Relaxed structures from a DFT study of Hf(NMe2)4 adsorbed on bare β-Si3N4(0001)

They can include metastable forms and reference structures, such as a clean host or a free molecule. Learned potentials proposed many of the starting structures, and made any amorphous part.

A slab (C8H42HfN64Si45), relaxed in r2SCAN+rVV10 with the first 60 atoms held:
160
Lattice="13.1581 0 0 -6.5791 11.3953 0 0 0 31" pbc="T T F"
H 10.907 0.976 5
H 6.859 1.361 5
H 1.971 1.461 5
H 4.328 4.775 5
H 0.28 5.159 5
H 8.55 5.26 5
H -2.251 8.573 5
H 6.859 8.957 5
H 1.971 9.058 5
H 4.546 1.866 5.36
H -0.657 2.727 5.36
H 9.268 3.005 5.359
H -2.033 5.664 5.36
H 5.922 6.525 5.36
H 2.689 6.803 5.359
H 4.546 9.463 5.36
H -0.657 10.323 5.36
H -3.89 10.602 5.359
N 8.772 0 6.197
Si 10.487 0.212 6.197
Si 7.731 1.379 6.197
Si 1.52 2.207 6.197
N -0.203 2.392 6.197
N 4.609 2.426 6.197
N 8.752 2.779 6.197
N 2.193 3.798 6.197
Si 3.908 4.011 6.197
Si 1.152 5.177 6.197
Si 8.099 6.006 6.197
N -1.97 6.225 6.197
N 6.376 6.191 6.197
N 2.173 6.577 6.197
N -4.386 7.597 6.197
Si -2.672 7.809 6.197
Si 7.731 8.975 6.197
Si 1.52 9.804 6.197
N -0.203 9.989 6.197
N 4.609 10.023 6.197
N -4.406 10.375 6.197
N 4.386 0 7.649
N 10.985 1.02 7.649
N 1.97 1.372 7.649
N 6.782 1.406 7.649
Si 5.059 1.591 7.649
Si -1.152 2.42 7.649
Si 9.251 3.586 7.649
N -2.193 3.799 7.649
N 4.406 4.818 7.649
N 0.203 5.205 7.649
N 8.549 5.171 7.649
Si -1.52 5.389 7.649
Si 5.427 6.218 7.649
Si 2.672 7.384 7.649
N 4.386 7.597 7.649
N -2.173 8.617 7.649
N 1.97 8.969 7.649
N 6.782 9.003 7.649
Si 5.059 9.188 7.649
Si -1.152 10.017 7.649
Si -3.908 11.183 7.649
N 8.758 0.009 9.092
Si 10.483 0.212 9.099
Si 7.737 1.404 9.063
Si 1.518 2.208 9.102
N -0.213 2.348 9.123
N 4.643 2.416 9.106
N 8.743 2.814 9.108
N 2.206 3.805 9.098
Si 3.926 3.994 9.063
Si 1.179 5.197 9.062
Si 8.073 6 9.063
N -1.923 6.206 9.121
N 6.349 6.166 9.109
N 2.163 6.626 9.12
N 8.775 7.579 9.09
Si -2.666 7.774 9.06
Si 7.737 8.973 9.098
Si 1.486 9.82 9.059
N -0.244 9.96 9.121
N 4.65 10.04 9.111
N -4.44 10.407 9.124
N 10.827 1.089 10.548
N 6.766 1.292 10.513
N 4.314 4.899 10.508
N 0.246 5.105 10.533
N 8.646 5.211 10.514
N -2.284 8.632 10.529
N 6.804 8.829 10.537
N 2.033 9.059 10.528
N 2.098 1.47 10.554
Si 5.034 1.573 10.626
Si -1.128 2.338 10.638
Si 9.277 3.574 10.629
Si -1.479 5.364 10.64
Si 5.421 6.259 10.629
Si 2.673 7.439 10.635
Si 5.124 9.251 10.615
Si -1.2 9.996 10.639
Si -3.999 11.197 10.645
N -2.142 3.763 10.679
N 4.388 7.667 10.666
N -2.257 11.369 10.682
Si 7.919 1.427 11.739
Si 3.856 3.839 11.735
Si 1.397 5.305 11.75
Si 7.959 6.142 11.742
Si -2.699 7.538 11.743
Si 1.29 9.961 11.744
Si 10.509 0.203 11.999
N -0.147 1.953 12.014
Si 1.521 2.203 12.011
N 4.672 2.487 11.987
N 8.689 2.806 12.005
N 6.379 6.145 12.011
N -1.877 6.197 12.047
N 2.151 6.686 12.048
Si 7.687 8.968 12.019
N -0.282 9.922 12.049
N 4.983 10.296 11.97
N -4.825 10.528 12.022
N 2.187 3.856 12.17
N -4.348 7.58 12.158
N 2.159 11.365 12.159
H 10.88 2.896 13.108
H 3.572 0.205 13.233
H 4.824 8.436 13.225
Hf 0.027 0.018 13.316
N 10.961 0.828 13.619
N 1.906 1.483 13.606
N 6.861 8.965 13.621
C 3.233 0.926 13.968
H 3.97 1.724 14.02
C 10.837 2.263 13.984
C 5.577 8.31 13.989
H 5.737 7.244 14.14
H 3.58 10.336 14.19
H 0.619 2.971 14.438
H 9.876 2.441 14.47
H 7.9 7.332 14.495
H -4.341 8.841 14.505
C 1.591 2.516 14.631
H 2.35 3.302 14.626
C 7.821 8.414 14.617
C 3.613 11.357 14.569
H 9.169 0.328 14.668
H 11.641 2.562 14.654
H 3.163 0.448 14.941
H 5.232 8.767 14.922
N 0.028 0.148 15.427
H -4.7 10.504 15.457
H 4.08 11.322 15.543
H 1.572 2.052 15.611
H 7.445 8.615 15.616
H 11.616 1.431 16.112
C -5.398 10.996 16.124
C 12.468 0.869 16.467
H 1.742 0.385 16.657
H -5.702 10.27 16.893
H -0.023 1.587 16.971
H 12.116 0.18 17.251
